Relaxed structures from a DFT study of Ru(CH3C(O)CHC(CH2)O) adsorbed on Ru(0001)

They can include metastable forms and reference structures, such as a clean host or a free molecule. Learned potentials proposed many of the starting structures, and made any amorphous part.

A slab (C5H6O2Ru65), relaxed in rev-vdW-DF2 with the first 32 atoms held:
78
Lattice="10.8425 0 0 -5.4212 9.3898 0 0 0 25" pbc="T T F"
Ru 0 1.565 6
Ru 2.711 1.565 6
Ru 5.421 1.565 6
Ru 8.132 1.565 6
Ru -1.355 3.912 6
Ru 1.355 3.912 6
Ru 4.066 3.912 6
Ru 6.777 3.912 6
Ru -2.711 6.26 6
Ru 0 6.26 6
Ru 2.711 6.26 6
Ru 5.421 6.26 6
Ru -4.066 8.607 6
Ru -1.355 8.607 6
Ru 1.355 8.607 6
Ru 4.066 8.607 6
Ru 1.355 0.783 8.138
Ru 4.066 0.783 8.138
Ru 6.777 0.783 8.138
Ru 9.487 0.783 8.138
Ru 0 3.13 8.138
Ru 2.711 3.13 8.138
Ru 5.421 3.13 8.138
Ru 8.132 3.13 8.138
Ru -1.355 5.477 8.138
Ru 1.355 5.477 8.138
Ru 4.066 5.477 8.138
Ru 6.777 5.477 8.138
Ru -2.711 7.825 8.138
Ru 0 7.825 8.138
Ru 2.711 7.825 8.138
Ru 5.421 7.825 8.138
Ru 0.009 1.562 10.275
Ru 2.708 1.561 10.253
Ru 5.445 1.566 10.258
Ru 8.145 1.56 10.27
Ru -1.352 3.902 10.279
Ru 1.363 3.912 10.266
Ru 4.074 3.908 10.27
Ru 6.783 3.911 10.256
Ru -2.699 6.253 10.259
Ru 0.001 6.251 10.268
Ru 2.721 6.263 10.263
Ru 5.43 6.258 10.26
Ru -4.052 8.605 10.277
Ru -1.359 8.601 10.284
Ru 1.357 8.606 10.283
Ru 4.066 8.604 10.263
Ru 9.537 0.796 12.315
Ru 4.062 0.941 12.348
Ru 0.009 3.133 12.33
Ru 2.722 3.13 12.326
Ru 5.404 3.146 12.323
Ru 8.141 3.143 12.325
Ru -1.366 5.432 12.33
Ru 1.348 5.445 12.311
Ru 4.083 5.453 12.318
Ru 6.782 5.484 12.337
Ru 5.437 7.825 12.327
Ru 1.359 0.771 12.363
Ru 6.795 0.832 12.406
Ru -2.844 7.731 12.41
Ru 0.059 7.737 12.378
Ru 2.73 7.811 12.383
Ru -1.479 8.805 14.09
O 0.329 7.854 14.504
C 1.485 8.555 14.547
C 2.695 7.792 14.588
C 6.875 0.61 14.692
H 7.854 1.049 14.91
H 2.576 6.758 14.922
H 3.573 8.302 14.994
C 5.791 1.277 15.383
H 6.937 3.108 15.547
O 4.626 0.801 15.552
H 5.19 3.254 15.947
C 6.077 2.611 16.016
H 6.301 2.453 17.085

A slab (C5H6O2Ru65), relaxed in rev-vdW-DF2 with the first 32 atoms held:
78
Lattice="10.8425 0 0 -5.4212 9.3898 0 0 0 25" pbc="T T F"
Ru 0 1.565 6
Ru 2.711 1.565 6
Ru 5.421 1.565 6
Ru 8.132 1.565 6
Ru -1.355 3.912 6
Ru 1.355 3.912 6
Ru 4.066 3.912 6
Ru 6.777 3.912 6
Ru -2.711 6.26 6
Ru 0 6.26 6
Ru 2.711 6.26 6
Ru 5.421 6.26 6
Ru -4.066 8.607 6
Ru -1.355 8.607 6
Ru 1.355 8.607 6
Ru 4.066 8.607 6
Ru 1.355 0.783 8.138
Ru 4.066 0.783 8.138
Ru 6.777 0.783 8.138
Ru 9.487 0.783 8.138
Ru 0 3.13 8.138
Ru 2.711 3.13 8.138
Ru 5.421 3.13 8.138
Ru 8.132 3.13 8.138
Ru -1.355 5.477 8.138
Ru 1.355 5.477 8.138
Ru 4.066 5.477 8.138
Ru 6.777 5.477 8.138
Ru -2.711 7.825 8.138
Ru 0 7.825 8.138
Ru 2.711 7.825 8.138
Ru 5.421 7.825 8.138
Ru 0.009 1.566 10.256
Ru 2.714 1.561 10.27
Ru 5.43 1.571 10.263
Ru 8.141 1.559 10.269
Ru -1.349 3.905 10.262
Ru 1.366 3.916 10.279
Ru 4.064 3.903 10.28
Ru 6.776 3.909 10.267
Ru 2.708 6.243 10.272
Ru -2.709 6.262 10.267
Ru 0.011 6.257 10.265
Ru 5.428 6.264 10.256
Ru -4.063 8.609 10.259
Ru -1.348 8.604 10.273
Ru 1.352 8.606 10.262
Ru 4.069 8.602 10.269
Ru 1.342 0.783 12.33
Ru 4.081 0.782 12.332
Ru 0.016 3.146 12.341
Ru 2.702 3.103 12.332
Ru 5.419 3.124 12.338
Ru -1.35 5.48 12.331
Ru 1.332 5.46 12.33
Ru 6.813 5.453 12.324
Ru -2.697 7.827 12.323
Ru -0.034 7.824 12.333
Ru 6.659 0.725 12.388
Ru 9.597 0.745 12.368
Ru 8.139 3.269 12.393
Ru 4.095 5.484 12.351
Ru 2.683 7.811 12.357
Ru 5.408 7.798 12.391
Ru 8.17 1.505 14.062
C 4.87 6.668 14.248
H 4.169 5.748 14.278
O 2.905 7.999 14.434
H 5.777 6.384 14.797
C 4.118 7.784 14.846
O 8.701 1.1 15.921
C 4.706 8.556 15.891
H 5.622 8.154 16.326
C 9.697 0.387 16.389
H 0.01 1.984 17.21
C -0.433 1.031 17.543
H 0.354 0.39 17.955
H 9.684 1.273 18.334

A slab (C5H6O2Ru65), relaxed in rev-vdW-DF2 with the first 32 atoms held:
78
Lattice="10.8425 0 0 -5.4212 9.3898 0 0 0 25" pbc="T T F"
Ru 0 1.565 6
Ru 2.711 1.565 6
Ru 5.421 1.565 6
Ru 8.132 1.565 6
Ru -1.355 3.912 6
Ru 1.355 3.912 6
Ru 4.066 3.912 6
Ru 6.777 3.912 6
Ru -2.711 6.26 6
Ru 0 6.26 6
Ru 2.711 6.26 6
Ru 5.421 6.26 6
Ru -4.066 8.607 6
Ru -1.355 8.607 6
Ru 1.355 8.607 6
Ru 4.066 8.607 6
Ru 1.355 0.783 8.138
Ru 4.066 0.783 8.138
Ru 6.777 0.783 8.138
Ru 9.487 0.783 8.138
Ru 0 3.13 8.138
Ru 2.711 3.13 8.138
Ru 5.421 3.13 8.138
Ru 8.132 3.13 8.138
Ru -1.355 5.477 8.138
Ru 1.355 5.477 8.138
Ru 4.066 5.477 8.138
Ru 6.777 5.477 8.138
Ru -2.711 7.825 8.138
Ru 0 7.825 8.138
Ru 2.711 7.825 8.138
Ru 5.421 7.825 8.138
Ru 1.358 3.9 10.249
Ru 0.004 1.554 10.273
Ru 2.719 1.563 10.269
Ru 5.428 1.566 10.271
Ru 8.14 1.56 10.262
Ru -1.346 3.908 10.261
Ru 4.07 3.909 10.269
Ru 6.781 3.911 10.271
Ru -2.704 6.256 10.268
Ru 0.01 6.251 10.266
Ru 2.715 6.263 10.273
Ru 5.42 6.256 10.263
Ru -4.063 8.607 10.276
Ru -1.349 8.598 10.268
Ru 1.359 8.605 10.265
Ru 4.073 8.605 10.271
Ru 1.374 0.809 12.325
Ru 4.077 0.77 12.328
Ru 6.757 0.812 12.328
Ru 9.498 0.821 12.318
Ru -0.001 3.108 12.339
Ru 2.686 3.126 12.322
Ru 5.436 3.11 12.323
Ru 8.142 3.127 12.335
Ru 1.428 5.389 12.348
Ru 6.804 5.449 12.322
Ru -2.69 7.832 12.329
Ru -1.479 5.39 12.398
Ru 4.045 5.46 12.375
Ru 5.474 7.813 12.361
Ru 2.726 7.898 12.411
Ru -0.008 7.964 12.386
Ru 0.111 6.284 14.051
O 3.992 5.707 14.428
C 4.23 6.994 14.497
C 5.6 7.475 14.509
C 3.164 7.991 14.652
H 6.328 6.7 14.784
H 3.566 9.001 14.803
H 5.781 8.433 15.007
H 6.938 0.591 15.258
C 1.893 7.837 15.311
O 1.345 6.706 15.616
H 0.162 8.988 15.894
C 1.253 9.091 15.85
H 1.628 9.241 16.878

A slab (C5H6O2Ru65), relaxed in rev-vdW-DF2 with the first 32 atoms held:
78
Lattice="10.8425 0 0 -5.4212 9.3898 0 0 0 25" pbc="T T F"
Ru 0 1.565 6
Ru 2.711 1.565 6
Ru 5.421 1.565 6
Ru 8.132 1.565 6
Ru -1.355 3.912 6
Ru 1.355 3.912 6
Ru 4.066 3.912 6
Ru 6.777 3.912 6
Ru -2.711 6.26 6
Ru 0 6.26 6
Ru 2.711 6.26 6
Ru 5.421 6.26 6
Ru -4.066 8.607 6
Ru -1.355 8.607 6
Ru 1.355 8.607 6
Ru 4.066 8.607 6
Ru 1.355 0.783 8.138
Ru 4.066 0.783 8.138
Ru 6.777 0.783 8.138
Ru 9.487 0.783 8.138
Ru 0 3.13 8.138
Ru 2.711 3.13 8.138
Ru 5.421 3.13 8.138
Ru 8.132 3.13 8.138
Ru -1.355 5.477 8.138
Ru 1.355 5.477 8.138
Ru 4.066 5.477 8.138
Ru 6.777 5.477 8.138
Ru -2.711 7.825 8.138
Ru 0 7.825 8.138
Ru 2.711 7.825 8.138
Ru 5.421 7.825 8.138
Ru 0.005 1.565 10.278
Ru 2.711 1.557 10.26
Ru 5.425 1.554 10.276
Ru 8.14 1.56 10.276
Ru -1.355 3.901 10.27
Ru 1.363 3.908 10.261
Ru 4.069 3.906 10.258
Ru 6.784 3.912 10.264
Ru 0 6.239 10.261
Ru -2.703 6.26 10.279
Ru 2.714 6.253 10.27
Ru 5.431 6.25 10.264
Ru -4.062 8.609 10.268
Ru -1.346 8.611 10.284
Ru 1.36 8.613 10.254
Ru 4.076 8.602 10.267
Ru 1.334 0.811 12.329
Ru 9.488 0.774 12.331
Ru 0.014 3.115 12.323
Ru 2.719 3.121 12.339
Ru 5.417 3.12 12.327
Ru 8.129 3.081 12.316
Ru 1.381 5.487 12.325
Ru 4.047 5.475 12.318
Ru 0.141 7.756 12.349
Ru 2.706 7.819 12.322
Ru 5.404 7.84 12.312
Ru 6.776 0.786 12.361
Ru 4.064 0.942 12.411
Ru -1.325 5.436 12.405
Ru 6.759 5.464 12.384
Ru -2.816 7.811 12.384
Ru -1.12 8.618 14.096
O -2.834 7.518 14.514
C 6.783 5.493 14.588
C -2.797 6.167 14.552
C -1.527 5.479 14.698
H -1.629 4.411 14.916
H 5.945 6.107 14.929
H 6.791 4.476 14.99
C -0.408 6.091 15.384
H 0.663 4.216 15.498
O -0.24 7.339 15.546
C 0.602 5.179 16.023
H 1.587 5.663 16.038
H 0.297 4.987 17.066

A slab (C5H6O2Ru65), relaxed in rev-vdW-DF2 with the first 32 atoms held:
78
Lattice="10.8425 0 0 -5.4212 9.3898 0 0 0 25" pbc="T T F"
Ru 0 1.565 6
Ru 2.711 1.565 6
Ru 5.421 1.565 6
Ru 8.132 1.565 6
Ru -1.355 3.912 6
Ru 1.355 3.912 6
Ru 4.066 3.912 6
Ru 6.777 3.912 6
Ru -2.711 6.26 6
Ru 0 6.26 6
Ru 2.711 6.26 6
Ru 5.421 6.26 6
Ru -4.066 8.607 6
Ru -1.355 8.607 6
Ru 1.355 8.607 6
Ru 4.066 8.607 6
Ru 1.355 0.783 8.138
Ru 4.066 0.783 8.138
Ru 6.777 0.783 8.138
Ru 9.487 0.783 8.138
Ru 0 3.13 8.138
Ru 2.711 3.13 8.138
Ru 5.421 3.13 8.138
Ru 8.132 3.13 8.138
Ru -1.355 5.477 8.138
Ru 1.355 5.477 8.138
Ru 4.066 5.477 8.138
Ru 6.777 5.477 8.138
Ru -2.711 7.825 8.138
Ru 0 7.825 8.138
Ru 2.711 7.825 8.138
Ru 5.421 7.825 8.138
Ru 4.084 8.612 10.237
Ru 0.003 1.559 10.269
Ru 2.717 1.554 10.277
Ru 5.437 1.56 10.27
Ru 8.134 1.558 10.271
Ru -1.355 3.914 10.275
Ru 1.367 3.917 10.268
Ru 4.062 3.911 10.274
Ru 6.782 3.907 10.266
Ru 0.007 6.247 10.27
Ru -2.707 6.255 10.267
Ru 2.716 6.252 10.268
Ru 5.419 6.256 10.267
Ru -4.053 8.603 10.279
Ru -1.358 8.612 10.263
Ru 1.348 8.612 10.256
Ru 1.323 0.789 12.324
Ru 9.505 0.763 12.318
Ru 0.01 3.143 12.327
Ru 2.702 3.124 12.337
Ru 8.138 3.136 12.324
Ru 5.421 3.178 12.323
Ru -1.371 5.434 12.331
Ru 6.765 5.472 12.339
Ru -2.739 7.798 12.317
Ru -0.043 7.8 12.344
Ru 5.438 7.832 12.333
Ru 2.74 7.929 12.305
Ru 4.05 0.806 12.365
Ru 6.824 0.762 12.419
Ru 1.254 5.397 12.414
Ru 4.174 5.408 12.417
Ru 2.658 6.411 14.072
O -0.221 7.936 14.391
C 4.084 0.654 14.537
C -0.13 9.243 14.495
C 6.6 0.481 14.693
H 3.204 0.099 14.88
H 6.557 1.541 14.964
H 4.182 1.645 14.992
C 2.307 9.192 15.282
H 9.811 0.274 15.426
O 2.412 7.926 15.447
H 8.743 1.703 15.599
C 8.853 0.636 15.832
H 8.891 0.498 16.925
